Relaxed structures from a DFT study of the reaction Ga (adatom) + Si (top layer) → Ga (top layer) + Si (adatom) (incorporation of an adatom) on clean Si(001)-2×1, strained by +1.5% in its plane

They can include metastable forms and reference structures, such as a clean host or a free molecule. Learned potentials proposed many of the starting structures, and made any amorphous part.

A slab (GaH32Si112, net moment 1 μB), relaxed in r2SCAN+rVV10 with the first 64 atoms held:
145
Lattice="15.6054 0 0 0 15.6054 0 0 0 25" pbc="T T F"
H 1.951 0.807 6
H 5.852 0.807 6
H 9.753 0.807 6
H 13.655 0.807 6
H 1.951 3.094 6
H 5.852 3.094 6
H 9.753 3.094 6
H 13.655 3.094 6
H 1.951 4.708 6
H 5.852 4.708 6
H 9.753 4.708 6
H 13.655 4.708 6
H 1.951 6.996 6
H 5.852 6.996 6
H 9.753 6.996 6
H 13.655 6.996 6
H 1.951 8.61 6
H 5.852 8.61 6
H 9.753 8.61 6
H 13.655 8.61 6
H 1.951 10.897 6
H 5.852 10.897 6
H 9.753 10.897 6
H 13.655 10.897 6
H 1.951 12.511 6
H 5.852 12.511 6
H 9.753 12.511 6
H 13.655 12.511 6
H 1.951 14.798 6
H 5.852 14.798 6
H 9.753 14.798 6
H 13.655 14.798 6
Si 1.951 1.951 6.955
Si 5.852 1.951 6.955
Si 9.753 1.951 6.955
Si 13.655 1.951 6.955
Si 1.951 5.852 6.955
Si 5.852 5.852 6.955
Si 9.753 5.852 6.955
Si 13.655 5.852 6.955
Si 1.951 9.753 6.955
Si 5.852 9.753 6.955
Si 9.753 9.753 6.955
Si 13.655 9.753 6.955
Si 1.951 13.655 6.955
Si 5.852 13.655 6.955
Si 9.753 13.655 6.955
Si 13.655 13.655 6.955
Si 0 1.951 8.3
Si 3.901 1.951 8.3
Si 7.803 1.951 8.3
Si 11.704 1.951 8.3
Si 0 5.852 8.3
Si 3.901 5.852 8.3
Si 7.803 5.852 8.3
Si 11.704 5.852 8.3
Si 0 9.753 8.3
Si 3.901 9.753 8.3
Si 7.803 9.753 8.3
Si 11.704 9.753 8.3
Si 0 13.655 8.3
Si 3.901 13.655 8.3
Si 7.803 13.655 8.3
Si 11.704 13.655 8.3
Si 3.968 0.002 9.64
Si 11.761 0.003 9.647
Si 3.917 3.899 9.642
Si 7.738 3.897 9.637
Si 11.718 3.898 9.64
Si 15.549 3.896 9.629
Si 3.959 7.805 9.636
Si 7.77 7.808 9.634
Si 11.747 7.802 9.643
Si 15.59 7.806 9.639
Si 3.925 11.704 9.644
Si 11.722 11.702 9.646
Si 15.547 11.705 9.638
Si 7.796 0.005 9.652
Si 15.587 0.002 9.65
Si 7.76 11.699 9.654
Si 1.987 0.002 10.881
Si 9.79 0.017 10.908
Si 1.917 3.899 10.876
Si 9.719 3.878 10.875
Si 1.98 7.804 10.879
Si 9.754 7.804 10.877
Si 1.923 11.707 10.877
Si 9.744 11.693 10.915
Si 5.883 0.009 11.09
Si 13.676 0.007 11.099
Si 5.821 3.897 11.085
Si 13.639 3.882 11.065
Si 5.868 7.805 11.085
Si 13.678 7.809 11.072
Si 5.834 11.706 11.092
Si 13.631 11.712 11.086
Si 9.637 5.842 12.127
Si 1.953 1.953 12.19
Si 9.764 1.962 12.231
Si 1.943 5.85 12.181
Si 9.745 9.724 12.221
Si 1.954 9.757 12.184
Si 1.954 13.656 12.187
Si 9.764 13.659 12.199
Si 13.689 5.84 12.428
Si 5.865 1.957 12.494
Si 13.65 1.961 12.505
Si 5.837 5.851 12.471
Si 5.851 9.753 12.487
Si 13.678 9.755 12.478
Si 5.856 13.663 12.484
Si 13.656 13.658 12.494
Si 11.552 5.833 13.482
Si 3.792 1.852 13.716
Si 0.119 2.057 13.717
Si 7.922 2.095 13.75
Si 0.115 5.742 13.715
Si 7.884 5.736 13.692
Si 3.777 5.951 13.705
Si 3.784 9.652 13.713
Si 11.622 9.714 13.72
Si 7.918 9.814 13.717
Si 0.127 9.864 13.715
Si 0.122 13.554 13.715
Si 7.925 13.595 13.704
Si 3.789 13.76 13.714
Si 11.593 13.782 13.727
Si 11.585 1.898 13.753
Si 1.001 0.004 14.441
Si 8.801 0.047 14.437
Si 2.901 3.9 14.445
Si 0.992 7.802 14.432
Si 2.907 11.708 14.441
Si 10.693 11.743 14.454
Si 10.781 3.934 14.688
Si 8.509 7.758 14.699
Si 10.887 7.718 14.782
Si 3.228 0.003 15.126
Si 11.024 0.024 15.121
Si 0.669 3.9 15.14
Si 3.217 7.799 15.118
Si 0.677 11.71 15.136
Si 8.474 11.712 15.052
Si 8.396 3.953 15.205
Ga 11.349 5.774 16.288

A slab (GaH32Si112, net moment 1 μB), relaxed in r2SCAN+rVV10 with the first 64 atoms held:
145
Lattice="15.6054 0 0 0 15.6054 0 0 0 25" pbc="T T F"
H 1.951 0.807 6
H 5.852 0.807 6
H 9.753 0.807 6
H 13.655 0.807 6
H 1.951 3.094 6
H 5.852 3.094 6
H 9.753 3.094 6
H 13.655 3.094 6
H 1.951 4.708 6
H 5.852 4.708 6
H 9.753 4.708 6
H 13.655 4.708 6
H 1.951 6.996 6
H 5.852 6.996 6
H 9.753 6.996 6
H 13.655 6.996 6
H 1.951 8.61 6
H 5.852 8.61 6
H 9.753 8.61 6
H 13.655 8.61 6
H 1.951 10.897 6
H 5.852 10.897 6
H 9.753 10.897 6
H 13.655 10.897 6
H 1.951 12.511 6
H 5.852 12.511 6
H 9.753 12.511 6
H 13.655 12.511 6
H 1.951 14.798 6
H 5.852 14.798 6
H 9.753 14.798 6
H 13.655 14.798 6
Si 1.951 1.951 6.955
Si 5.852 1.951 6.955
Si 9.753 1.951 6.955
Si 13.655 1.951 6.955
Si 1.951 5.852 6.955
Si 5.852 5.852 6.955
Si 9.753 5.852 6.955
Si 13.655 5.852 6.955
Si 1.951 9.753 6.955
Si 5.852 9.753 6.955
Si 9.753 9.753 6.955
Si 13.655 9.753 6.955
Si 1.951 13.655 6.955
Si 5.852 13.655 6.955
Si 9.753 13.655 6.955
Si 13.655 13.655 6.955
Si 0 1.951 8.3
Si 3.901 1.951 8.3
Si 7.803 1.951 8.3
Si 11.704 1.951 8.3
Si 0 5.852 8.3
Si 3.901 5.852 8.3
Si 7.803 5.852 8.3
Si 11.704 5.852 8.3
Si 0 9.753 8.3
Si 3.901 9.753 8.3
Si 7.803 9.753 8.3
Si 11.704 9.753 8.3
Si 0 13.655 8.3
Si 3.901 13.655 8.3
Si 7.803 13.655 8.3
Si 11.704 13.655 8.3
Si 15.551 -0.001 9.639
Si 3.956 3.902 9.632
Si 7.793 3.907 9.648
Si 3.921 7.802 9.646
Si 7.743 7.799 9.637
Si 11.722 7.802 9.638
Si 15.553 7.798 9.627
Si 3.949 11.705 9.632
Si 7.759 11.707 9.629
Si 11.738 11.706 9.649
Si 15.583 11.709 9.64
Si 11.735 15.604 9.643
Si 11.754 3.904 9.651
Si 15.579 3.902 9.651
Si 3.932 15.603 9.651
Si 7.774 15.599 9.658
Si 1.927 0 10.88
Si 1.98 3.9 10.878
Si 9.778 3.917 10.915
Si 1.92 7.801 10.877
Si 9.725 7.801 10.873
Si 1.975 11.706 10.878
Si 9.733 11.719 10.877
Si 9.765 15.586 10.915
Si 13.641 0.001 11.09
Si 5.872 3.902 11.069
Si 13.67 3.897 11.106
Si 5.832 7.808 11.092
Si 13.643 7.79 11.064
Si 5.854 11.705 11.073
Si 13.673 11.722 11.079
Si 5.85 15.591 11.098
Si 9.641 9.757 12.127
Si 9.811 1.948 12.201
Si 1.954 1.951 12.187
Si 1.952 5.851 12.185
Si 9.788 5.884 12.218
Si 1.944 9.754 12.181
Si 9.77 13.635 12.235
Si 1.957 13.655 12.189
Si 13.692 9.751 12.424
Si 13.647 1.941 12.505
Si 5.84 1.956 12.465
Si 5.835 5.845 12.471
Si 13.662 5.861 12.494
Si 5.841 9.766 12.478
Si 5.869 13.634 12.497
Si 13.657 13.659 12.498
Si 11.558 9.755 13.478
Si 0.12 1.845 13.713
Si 7.91 1.934 13.676
Si 11.586 1.935 13.746
Si 3.786 2.056 13.714
Si 3.78 5.746 13.718
Si 11.605 5.805 13.744
Si 7.901 5.898 13.697
Si 0.123 5.953 13.715
Si 0.116 9.649 13.713
Si 3.777 9.859 13.707
Si 7.895 9.871 13.699
Si 3.794 13.543 13.714
Si 11.6 13.701 13.747
Si 0.122 13.764 13.714
Si 7.929 13.494 13.753
Si 0.999 3.897 14.441
Si 8.897 3.915 14.437
Si 2.905 7.804 14.438
Si 0.992 11.707 14.436
Si 8.857 15.527 14.426
Si 2.918 15.6 14.436
Si 10.817 11.661 14.705
Si 8.56 7.883 14.763
Si 10.952 7.859 14.778
Si 11.102 3.883 15.05
Si 0.692 0.002 15.128
Si 11.064 0.005 15.054
Si 3.229 3.899 15.136
Si 0.674 7.802 15.131
Si 3.217 11.7 15.126
Si 8.426 11.648 15.198
Ga 11.375 9.809 16.271

A slab (GaH32Si112, net moment 1 μB), relaxed in r2SCAN+rVV10 with the first 64 atoms held:
145
Lattice="15.6054 0 0 0 15.6054 0 0 0 25" pbc="T T F"
H 1.951 0.807 6
H 5.852 0.807 6
H 9.753 0.807 6
H 13.655 0.807 6
H 1.951 3.094 6
H 5.852 3.094 6
H 9.753 3.094 6
H 13.655 3.094 6
H 1.951 4.708 6
H 5.852 4.708 6
H 9.753 4.708 6
H 13.655 4.708 6
H 1.951 6.996 6
H 5.852 6.996 6
H 9.753 6.996 6
H 13.655 6.996 6
H 1.951 8.61 6
H 5.852 8.61 6
H 9.753 8.61 6
H 13.655 8.61 6
H 1.951 10.897 6
H 5.852 10.897 6
H 9.753 10.897 6
H 13.655 10.897 6
H 1.951 12.511 6
H 5.852 12.511 6
H 9.753 12.511 6
H 13.655 12.511 6
H 1.951 14.798 6
H 5.852 14.798 6
H 9.753 14.798 6
H 13.655 14.798 6
Si 1.951 1.951 6.955
Si 5.852 1.951 6.955
Si 9.753 1.951 6.955
Si 13.655 1.951 6.955
Si 1.951 5.852 6.955
Si 5.852 5.852 6.955
Si 9.753 5.852 6.955
Si 13.655 5.852 6.955
Si 1.951 9.753 6.955
Si 5.852 9.753 6.955
Si 9.753 9.753 6.955
Si 13.655 9.753 6.955
Si 1.951 13.655 6.955
Si 5.852 13.655 6.955
Si 9.753 13.655 6.955
Si 13.655 13.655 6.955
Si 0 1.951 8.3
Si 3.901 1.951 8.3
Si 7.803 1.951 8.3
Si 11.704 1.951 8.3
Si 0 5.852 8.3
Si 3.901 5.852 8.3
Si 7.803 5.852 8.3
Si 11.704 5.852 8.3
Si 0 9.753 8.3
Si 3.901 9.753 8.3
Si 7.803 9.753 8.3
Si 11.704 9.753 8.3
Si 0 13.655 8.3
Si 3.901 13.655 8.3
Si 7.803 13.655 8.3
Si 11.704 13.655 8.3
Si 3.962 0.002 9.635
Si 7.79 0 9.648
Si 15.59 0.002 9.642
Si 3.917 3.901 9.644
Si 7.739 3.901 9.638
Si 11.72 3.901 9.642
Si 15.543 3.901 9.637
Si 3.962 7.8 9.635
Si 7.79 7.803 9.648
Si 11.758 7.805 9.647
Si 15.589 7.801 9.642
Si 3.916 11.704 9.643
Si 7.748 11.704 9.641
Si 11.723 11.704 9.642
Si 15.544 11.704 9.636
Si 11.758 15.603 9.648
Si 1.984 0.002 10.877
Si 1.916 3.901 10.879
Si 9.721 3.901 10.876
Si 1.984 7.801 10.877
Si 9.78 7.808 10.906
Si 1.917 11.704 10.879
Si 9.73 11.704 10.884
Si 9.78 15.601 10.907
Si 5.875 0.008 11.08
Si 13.683 0.003 11.085
Si 5.824 3.901 11.089
Si 13.629 3.901 11.086
Si 5.875 7.794 11.079
Si 13.683 7.8 11.085
Si 5.826 11.704 11.082
Si 13.634 11.704 11.085
Si 1.952 1.951 12.186
Si 9.749 1.959 12.193
Si 9.749 5.844 12.192
Si 1.952 5.852 12.185
Si 1.951 9.752 12.184
Si 9.774 9.772 12.207
Si 9.774 13.636 12.206
Si 1.951 13.656 12.184
Si 5.852 1.952 12.489
Si 13.659 1.953 12.484
Si 5.852 5.85 12.489
Si 13.659 5.849 12.484
Si 5.834 9.745 12.467
Si 13.664 9.75 12.477
Si 5.834 13.663 12.467
Si 13.664 13.658 12.477
Si 3.784 1.849 13.715
Si 11.593 1.866 13.712
Si 0.119 2.054 13.715
Si 7.917 2.069 13.722
Si 0.119 5.747 13.715
Si 7.918 5.733 13.721
Si 11.592 5.938 13.712
Si 3.783 5.954 13.714
Si 3.781 9.646 13.713
Si 11.602 9.7 13.697
Si 7.898 9.803 13.685
Si 0.119 9.855 13.71
Si 0.119 13.552 13.71
Si 7.897 13.604 13.683
Si 11.602 13.707 13.695
Si 3.781 13.763 13.713
Si 1.001 -0.001 14.438
Si 8.811 0.022 14.418
Si 2.903 3.901 14.441
Si 10.692 3.902 14.446
Si 0.999 7.802 14.437
Si 8.813 7.779 14.419
Si 2.905 11.705 14.434
Si 11.044 11.704 14.802
Si 8.541 11.704 14.942
Si 3.228 0.002 15.134
Si 0.675 3.901 15.132
Si 3.227 7.801 15.132
Si 11.033 7.819 15.055
Si 0.679 11.704 15.122
Si 11.032 15.588 15.051
Si 8.465 3.901 15.156
Ga 9.922 11.724 17.067

A slab (GaH32Si112, net moment 1 μB), relaxed in r2SCAN+rVV10 with the first 64 atoms held:
145
Lattice="15.6054 0 0 0 15.6054 0 0 0 25" pbc="T T F"
H 1.951 0.807 6
H 5.852 0.807 6
H 9.753 0.807 6
H 13.655 0.807 6
H 1.951 3.094 6
H 5.852 3.094 6
H 9.753 3.094 6
H 13.655 3.094 6
H 1.951 4.708 6
H 5.852 4.708 6
H 9.753 4.708 6
H 13.655 4.708 6
H 1.951 6.996 6
H 5.852 6.996 6
H 9.753 6.996 6
H 13.655 6.996 6
H 1.951 8.61 6
H 5.852 8.61 6
H 9.753 8.61 6
H 13.655 8.61 6
H 1.951 10.897 6
H 5.852 10.897 6
H 9.753 10.897 6
H 13.655 10.897 6
H 1.951 12.511 6
H 5.852 12.511 6
H 9.753 12.511 6
H 13.655 12.511 6
H 1.951 14.798 6
H 5.852 14.798 6
H 9.753 14.798 6
H 13.655 14.798 6
Si 1.951 1.951 6.955
Si 5.852 1.951 6.955
Si 9.753 1.951 6.955
Si 13.655 1.951 6.955
Si 1.951 5.852 6.955
Si 5.852 5.852 6.955
Si 9.753 5.852 6.955
Si 13.655 5.852 6.955
Si 1.951 9.753 6.955
Si 5.852 9.753 6.955
Si 9.753 9.753 6.955
Si 13.655 9.753 6.955
Si 1.951 13.655 6.955
Si 5.852 13.655 6.955
Si 9.753 13.655 6.955
Si 13.655 13.655 6.955
Si 0 1.951 8.3
Si 3.901 1.951 8.3
Si 7.803 1.951 8.3
Si 11.704 1.951 8.3
Si 0 5.852 8.3
Si 3.901 5.852 8.3
Si 7.803 5.852 8.3
Si 11.704 5.852 8.3
Si 0 9.753 8.3
Si 3.901 9.753 8.3
Si 7.803 9.753 8.3
Si 11.704 9.753 8.3
Si 0 13.655 8.3
Si 3.901 13.655 8.3
Si 7.803 13.655 8.3
Si 11.704 13.655 8.3
Si 3.924 0 9.644
Si 11.722 0.002 9.647
Si 15.547 0 9.639
Si 3.959 3.9 9.636
Si 7.77 3.896 9.634
Si 11.747 3.902 9.643
Si 15.59 3.898 9.638
Si 3.917 7.805 9.642
Si 7.738 7.807 9.637
Si 11.719 7.806 9.64
Si 15.55 7.808 9.628
Si 3.968 11.702 9.639
Si 11.761 11.7 9.647
Si 7.76 0.006 9.654
Si 7.795 11.7 9.652
Si 15.588 11.702 9.65
Si 9.743 0.013 10.917
Si 1.98 3.9 10.879
Si 9.754 3.9 10.877
Si 1.918 7.805 10.876
Si 9.72 7.823 10.875
Si 1.988 11.702 10.881
Si 9.789 11.687 10.909
Si 1.923 15.602 10.878
Si 5.867 3.9 11.084
Si 13.678 3.895 11.072
Si 5.821 7.806 11.085
Si 13.64 7.821 11.064
Si 5.883 11.696 11.09
Si 13.677 11.698 11.099
Si 5.833 15.603 11.092
Si 13.631 15.599 11.087
Si 9.64 5.86 12.128
Si 1.954 1.948 12.183
Si 9.744 1.981 12.223
Si 1.942 5.853 12.181
Si 9.766 9.739 12.23
Si 1.955 9.751 12.189
Si 1.955 13.653 12.188
Si 9.766 13.651 12.2
Si 13.69 5.864 12.428
Si 13.678 1.95 12.479
Si 5.85 1.951 12.487
Si 5.837 5.853 12.471
Si 5.865 9.747 12.495
Si 13.653 9.743 12.504
Si 5.855 13.647 12.483
Si 13.658 13.652 12.493
Si 11.555 5.87 13.485
Si 0.128 1.839 13.715
Si 7.916 1.892 13.716
Si 11.621 1.994 13.721
Si 3.784 2.052 13.713
Si 3.775 5.753 13.704
Si 0.115 5.961 13.714
Si 7.886 5.966 13.691
Si 0.121 9.646 13.716
Si 7.922 9.61 13.749
Si 3.791 9.852 13.717
Si 11.596 13.535 13.726
Si 3.79 13.55 13.716
Si 7.924 13.716 13.704
Si 0.122 13.754 13.716
Si 11.589 9.804 13.752
Si 0.993 3.901 14.433
Si 2.9 7.804 14.443
Si 1.001 11.7 14.441
Si 8.801 11.659 14.437
Si 2.907 15.602 14.441
Si 10.698 15.572 14.456
Si 8.511 3.946 14.703
Si 10.786 7.77 14.687
Si 10.889 3.988 14.789
Si 8.476 15.6 15.049
Si 3.218 3.906 15.118
Si 0.668 7.803 15.141
Si 3.229 11.701 15.128
Si 11.023 11.682 15.109
Si 0.678 15.599 15.137
Si 8.402 7.75 15.198
Ga 11.356 5.934 16.294

A slab (GaH32Si112, net moment 1 μB), relaxed in r2SCAN+rVV10 with the first 64 atoms held:
145
Lattice="15.6054 0 0 0 15.6054 0 0 0 25" pbc="T T F"
H 1.951 0.807 6
H 5.852 0.807 6
H 9.753 0.807 6
H 13.655 0.807 6
H 1.951 3.094 6
H 5.852 3.094 6
H 9.753 3.094 6
H 13.655 3.094 6
H 1.951 4.708 6
H 5.852 4.708 6
H 9.753 4.708 6
H 13.655 4.708 6
H 1.951 6.996 6
H 5.852 6.996 6
H 9.753 6.996 6
H 13.655 6.996 6
H 1.951 8.61 6
H 5.852 8.61 6
H 9.753 8.61 6
H 13.655 8.61 6
H 1.951 10.897 6
H 5.852 10.897 6
H 9.753 10.897 6
H 13.655 10.897 6
H 1.951 12.511 6
H 5.852 12.511 6
H 9.753 12.511 6
H 13.655 12.511 6
H 1.951 14.798 6
H 5.852 14.798 6
H 9.753 14.798 6
H 13.655 14.798 6
Si 1.951 1.951 6.955
Si 5.852 1.951 6.955
Si 9.753 1.951 6.955
Si 13.655 1.951 6.955
Si 1.951 5.852 6.955
Si 5.852 5.852 6.955
Si 9.753 5.852 6.955
Si 13.655 5.852 6.955
Si 1.951 9.753 6.955
Si 5.852 9.753 6.955
Si 9.753 9.753 6.955
Si 13.655 9.753 6.955
Si 1.951 13.655 6.955
Si 5.852 13.655 6.955
Si 9.753 13.655 6.955
Si 13.655 13.655 6.955
Si 0 1.951 8.3
Si 3.901 1.951 8.3
Si 7.803 1.951 8.3
Si 11.704 1.951 8.3
Si 0 5.852 8.3
Si 3.901 5.852 8.3
Si 7.803 5.852 8.3
Si 11.704 5.852 8.3
Si 0 9.753 8.3
Si 3.901 9.753 8.3
Si 7.803 9.753 8.3
Si 11.704 9.753 8.3
Si 0 13.655 8.3
Si 3.901 13.655 8.3
Si 7.803 13.655 8.3
Si 11.704 13.655 8.3
Si 3.961 0 9.635
Si 7.79 0 9.64
Si 11.765 0 9.64
Si 15.585 0 9.647
Si 3.907 3.897 9.635
Si 7.762 3.898 9.63
Si 3.95 7.803 9.629
Si 7.797 7.803 9.636
Si 11.768 7.803 9.645
Si 15.57 7.803 9.643
Si 3.907 11.708 9.635
Si 7.762 11.708 9.63
Si 11.73 3.907 9.657
Si 15.541 3.906 9.654
Si 11.731 11.699 9.657
Si 15.541 11.7 9.655
Si 1.982 0 10.878
Si 9.785 0 10.881
Si 1.92 3.899 10.898
Si 9.731 3.912 10.896
Si 1.963 7.802 10.865
Si 9.789 7.803 10.887
Si 1.92 11.705 10.898
Si 9.732 11.694 10.895
Si 5.832 3.864 11.035
Si 5.875 7.803 11.048
Si 5.832 11.742 11.035
Si 5.879 0.001 11.074
Si 13.676 0 11.098
Si 13.632 3.926 11.131
Si 13.673 7.803 11.116
Si 13.632 11.68 11.131
Si 1.955 1.942 12.197
Si 9.751 1.95 12.188
Si 1.915 5.868 12.177
Si 9.755 5.863 12.204
Si 1.915 9.736 12.178
Si 9.755 9.744 12.204
Si 1.955 13.662 12.195
Si 9.751 13.655 12.186
Si 5.878 5.815 12.385
Si 5.877 9.792 12.384
Si 5.854 1.942 12.469
Si 13.643 1.953 12.502
Si 5.854 13.664 12.47
Si 13.643 13.653 12.502
Si 13.643 5.886 12.561
Si 13.641 9.72 12.56
Si 7.893 5.751 13.639
Si 3.832 5.858 13.58
Si 3.832 9.748 13.58
Si 7.893 9.855 13.638
Si 3.8 1.825 13.711
Si 11.568 1.865 13.727
Si 0.115 2.037 13.721
Si 7.908 2.052 13.703
Si 0.116 13.568 13.72
Si 7.909 13.554 13.701
Si 11.567 13.742 13.726
Si 3.799 13.782 13.711
Si 0.167 5.828 13.764
Si 11.535 6.006 13.8
Si 11.535 9.6 13.799
Si 0.167 9.777 13.765
Si 1.018 0 14.448
Si 8.782 0.001 14.439
Si 2.914 3.865 14.414
Si 10.674 3.929 14.437
Si 2.913 11.742 14.414
Si 10.673 11.677 14.435
Si 8.365 7.803 14.731
Si 0.92 7.803 14.881
Si 3.413 7.803 14.856
Si 3.25 0.001 15.148
Si 11.005 0 15.12
Si 0.705 3.908 15.075
Si 8.431 3.922 15.085
Si 0.705 11.699 15.075
Si 8.431 11.684 15.084
Si 10.857 7.803 15.311
Ga 5.937 7.803 15.691

A slab (GaH32Si112, net moment 1 μB), relaxed in r2SCAN+rVV10 with the first 64 atoms held:
145
Lattice="15.6054 0 0 0 15.6054 0 0 0 25" pbc="T T F"
H 1.951 0.807 6
H 5.852 0.807 6
H 9.753 0.807 6
H 13.655 0.807 6
H 1.951 3.094 6
H 5.852 3.094 6
H 9.753 3.094 6
H 13.655 3.094 6
H 1.951 4.708 6
H 5.852 4.708 6
H 9.753 4.708 6
H 13.655 4.708 6
H 1.951 6.996 6
H 5.852 6.996 6
H 9.753 6.996 6
H 13.655 6.996 6
H 1.951 8.61 6
H 5.852 8.61 6
H 9.753 8.61 6
H 13.655 8.61 6
H 1.951 10.897 6
H 5.852 10.897 6
H 9.753 10.897 6
H 13.655 10.897 6
H 1.951 12.511 6
H 5.852 12.511 6
H 9.753 12.511 6
H 13.655 12.511 6
H 1.951 14.798 6
H 5.852 14.798 6
H 9.753 14.798 6
H 13.655 14.798 6
Si 1.951 1.951 6.955
Si 5.852 1.951 6.955
Si 9.753 1.951 6.955
Si 13.655 1.951 6.955
Si 1.951 5.852 6.955
Si 5.852 5.852 6.955
Si 9.753 5.852 6.955
Si 13.655 5.852 6.955
Si 1.951 9.753 6.955
Si 5.852 9.753 6.955
Si 9.753 9.753 6.955
Si 13.655 9.753 6.955
Si 1.951 13.655 6.955
Si 5.852 13.655 6.955
Si 9.753 13.655 6.955
Si 13.655 13.655 6.955
Si 0 1.951 8.3
Si 3.901 1.951 8.3
Si 7.803 1.951 8.3
Si 11.704 1.951 8.3
Si 0 5.852 8.3
Si 3.901 5.852 8.3
Si 7.803 5.852 8.3
Si 11.704 5.852 8.3
Si 0 9.753 8.3
Si 3.901 9.753 8.3
Si 7.803 9.753 8.3
Si 11.704 9.753 8.3
Si 0 13.655 8.3
Si 3.901 13.655 8.3
Si 7.803 13.655 8.3
Si 11.704 13.655 8.3
Si 7.733 0.002 9.642
Si 11.721 -0.001 9.644
Si 3.936 3.897 9.632
Si 7.803 3.891 9.629
Si 11.747 3.9 9.639
Si 15.582 3.896 9.636
Si 3.922 7.804 9.639
Si 7.779 7.815 9.626
Si 11.72 7.805 9.642
Si 15.556 7.803 9.64
Si 3.944 11.705 9.641
Si 11.747 11.704 9.643
Si 3.916 0.004 9.652
Si 15.567 0.008 9.657
Si 7.776 11.7 9.658
Si 15.6 11.7 9.651
Si 1.942 0.021 10.931
Si 1.958 3.899 10.897
Si 9.777 3.911 10.91
Si 1.931 7.802 10.893
Si 9.739 7.805 10.909
Si 1.984 11.678 10.922
Si 9.772 11.693 10.912
Si 9.717 15.603 10.875
Si 5.879 3.857 11.015
Si 5.866 7.837 11.032
Si 5.817 0.005 11.102
Si 13.635 -0.001 11.084
Si 13.667 3.885 11.06
Si 13.633 7.808 11.07
Si 5.848 11.71 11.089
Si 13.676 11.716 11.066
Si 9.746 1.942 12.192
Si 1.881 5.852 12.183
Si 9.757 5.865 12.237
Si 1.992 9.715 12.243
Si 9.773 9.741 12.24
Si 1.968 13.65 12.205
Si 9.75 13.662 12.197
Si 1.955 1.987 12.254
Si 5.901 5.833 12.293
Si 13.605 5.836 12.425
Si 13.636 9.774 12.447
Si 13.648 1.946 12.475
Si 5.85 1.966 12.5
Si 5.805 9.76 12.483
Si 5.848 13.657 12.499
Si 13.658 13.655 12.479
Si 3.868 5.859 13.448
Si 7.914 1.814 13.726
Si 0.098 1.896 13.715
Si 11.59 2.04 13.708
Si 0.026 5.847 13.653
Si 7.819 5.805 13.696
Si 11.606 5.786 13.714
Si 0.077 9.72 13.675
Si 7.845 9.808 13.706
Si 11.619 9.815 13.725
Si 3.787 13.554 13.736
Si 11.597 13.567 13.714
Si 0.121 13.739 13.707
Si 7.913 13.794 13.733
Si 3.809 2.092 13.794
Si 3.778 9.722 13.805
Si 10.705 0 14.444
Si 8.829 3.837 14.392
Si 1.027 11.707 14.446
Si 8.846 11.778 14.409
Si 2.908 0.016 14.466
Ga 8.771 7.799 14.591
Si 0.687 3.908 14.77
Si 0.738 7.767 14.792
Si 11.155 7.797 14.846
Si 3.049 4.093 14.911
Si 3.112 7.657 14.884
Si 0.683 0.01 15.043
Si 11.046 3.904 15.086
Si 3.237 11.671 15.103
Si 11.062 11.703 15.097
Si 8.474 0.003 15.167
Si 4.349 5.853 15.814
